Relaxed surfaces of Na2Nb3O6 (P63/mcm)

Miller indices refer to the conventional cell with roughly a = 5.1 Å, c = 11.8 Å. A slab's termination, or an adsorbate's site, needn't be the most stable one. Unless it was free, the lattice is the bulk crystal's, which may come from another functional.

A (0001) slab with CO added as an adsorbate (CNa4Nb6O13), relaxed in RPBE with the first 15 atoms held:
24
Lattice="5.1736 0 0 -2.5868 4.4805 0 0 0 26.8404" pbc="T T F"
Na 0 2.987 6.41
O -0.855 1.513 7.91
O 1.704 2.984 7.91
O -0.849 4.464 7.91
Nb 3.476 0.026 9.16
Nb 0.872 1.457 9.16
Nb 3.413 2.997 9.16
O -0.869 1.524 10.421
O 1.702 2.966 10.421
O -0.833 4.471 10.421
Na 2.587 1.493 12.176
Na 0 2.987 12.165
O 3.419 0.009 13.919
O 0.885 1.514 13.919
O 3.456 2.957 13.919
Nb -0.824 1.482 15.182
Nb 1.716 3.026 15.182
Nb -0.891 4.453 15.182
O 3.433 0.021 16.422
O 0.888 1.497 16.422
O 3.439 2.963 16.422
Na 2.586 1.494 17.999
C 2.581 1.492 20.687
O 2.577 1.49 21.835

A (0001) slab with CO added as an adsorbate (CNa4Nb6O13), relaxed in RPBE with the first 15 atoms held:
24
Lattice="5.1736 0 0 -2.5868 4.4805 0 0 0 26.8404" pbc="T T F"
Na 0 2.987 6.41
O -0.855 1.513 7.91
O 1.704 2.984 7.91
O -0.849 4.464 7.91
Nb 3.476 0.026 9.16
Nb 0.872 1.457 9.16
Nb 3.413 2.997 9.16
O -0.869 1.524 10.421
O 1.702 2.966 10.421
O -0.833 4.471 10.421
Na 2.587 1.493 12.176
Na 0 2.987 12.165
O 3.419 0.009 13.919
O 0.885 1.514 13.919
O 3.456 2.957 13.919
Nb -0.827 1.482 15.182
Nb 1.716 3.023 15.182
Nb -0.89 4.455 15.181
O 3.433 0.019 16.424
O 0.887 1.497 16.424
O 3.441 2.964 16.425
Na 2.581 1.483 17.998
C -1.537 3.296 19.724
O -0.983 4.28 19.952

A (0001) slab with CO added as an adsorbate (CNa4Nb6O13), relaxed in RPBE with the first 15 atoms held:
24
Lattice="5.1736 0 0 -2.5868 4.4805 0 0 0 26.8404" pbc="T T F"
Na 0 2.987 6.41
O -0.855 1.513 7.91
O 1.704 2.984 7.91
O -0.849 4.464 7.91
Nb 3.476 0.026 9.16
Nb 0.872 1.457 9.16
Nb 3.413 2.997 9.16
O -0.869 1.524 10.421
O 1.702 2.966 10.421
O -0.833 4.471 10.421
Na 2.587 1.493 12.176
Na 0 2.987 12.165
O 3.419 0.009 13.919
O 0.885 1.514 13.919
O 3.456 2.957 13.919
Nb -0.825 1.482 15.181
Nb 1.716 3.025 15.181
Nb -0.89 4.454 15.181
O 3.434 0.018 16.425
O 0.886 1.497 16.425
O 3.44 2.964 16.426
Na 2.588 1.494 17.964
O 2.545 1.322 20.496
C 2.516 1.235 21.646
